Relaxed point defects in Lu2Ru2O7 (Fd-3m)

Each is one defect in a periodic cell, named by the atoms that it adds and removes. Nearby atoms may have rearranged, and its site needn't be the most stable one. Unless it was free, the lattice is the bulk crystal's, which may come from another functional.

One interstitial K atom (KLu16O56Ru16, net moment 5 μB), relaxed in r2SCAN with the lattice free:
89
Lattice="-10.1406 0.0321 0.0191 5.0674 -5.0682 10.0923 20.2433 -0.0194 20.1882" pbc="T T T"
O -6.376 -1.218 3.809
O 0.892 -1.244 3.765
O -3.481 -1.183 3.876
Ru -2.552 -2.487 5.113
Ru 0.009 -0.008 5.076
O -1.241 -1.254 6.025
O 1.265 -0.937 6.271
O -3.729 -1.647 6.418
O 3.872 -1.308 6.602
Ru 2.605 -0.076 7.441
Ru -5.045 -2.53 7.599
Lu 0.009 -2.5 7.576
Lu -2.501 -0.005 7.559
O -3.774 -3.791 8.467
O 1.791 -1.442 8.711
O -1.261 -4.104 8.841
O 3.858 -3.551 8.875
O 6.057 -1.313 8.866
O -1.248 -1.237 8.897
O 1.304 -3.91 9.256
Ru -0.076 -5.017 10.137
Ru 2.544 -2.704 10.097
Lu -2.534 -2.572 10.094
Ru 5.202 -0.024 10.074
O 3.898 -1.386 10.876
O 1.171 -1.622 11.214
O 6.318 -3.793 11.364
O -0.939 -3.721 11.366
O 6.322 -0.876 11.444
O 3.437 -3.79 11.451
O 8.787 -1.224 11.834
Ru 10.124 -2.479 12.633
Ru 2.493 -4.992 12.728
Lu 7.564 -5.033 12.659
Lu 5.032 -2.515 12.659
O 1.259 -3.715 13.559
O 8.844 -3.433 13.851
O 3.771 -4.15 13.962
O 10.846 -1.36 14.026
O 6.702 -1.266 13.978
O 3.941 -1.39 14.093
O 6.331 -3.803 14.284
Lu 10.114 -5.015 15.108
Lu 12.691 -2.559 15.203
Ru 7.606 -2.549 15.178
Lu 5.117 -0.149 15.333
O 8.852 -1.272 16.105
O 8.551 -3.809 16.347
O 11.397 -3.836 16.444
O 11.423 -0.89 16.418
O 4.184 -3.81 16.477
O 6.354 -1.681 16.498
O 13.951 -1.317 16.9
Lu 10.101 -2.576 17.697
Lu 7.664 0.015 17.666
Ru 12.662 -0.008 17.676
Ru 5.091 -2.576 17.77
O 6.409 -3.882 18.566
O 9.014 -4.326 18.787
O 11.733 -1.252 18.945
O 13.913 -3.433 19.007
O 8.836 -1.297 18.981
O 16.017 -1.294 19.013
O 11.451 -3.791 19.31
Ru 12.599 -2.476 20.22
Lu 10.151 -0.005 20.21
Lu 7.532 -5.014 20.255
Lu 14.727 -4.949 20.418
Lu 17.572 -2.099 20.394
O 13.823 -1.2 21.1
O 9.2 -3.706 21.265
O 16.317 -3.688 21.306
O 11.306 -1.615 21.473
O 13.425 -3.696 21.599
O 16.324 -0.795 21.593
O 18.937 -1.187 21.856
Ru 20.18 -2.538 22.703
Ru 12.558 -5.049 22.841
Lu 15.141 -2.529 22.846
K 17.679 -4.989 23.06
O 11.262 -3.817 23.7
O 18.937 -3.027 23.994
O 13.842 -4.144 24.066
O 16.236 -3.619 24.548
Lu 22.712 -2.563 25.207
Ru 15.165 -5.066 25.302
O 18.65 -3.863 26.471
O 14.27 -3.827 26.594
O 21.543 -3.829 26.567
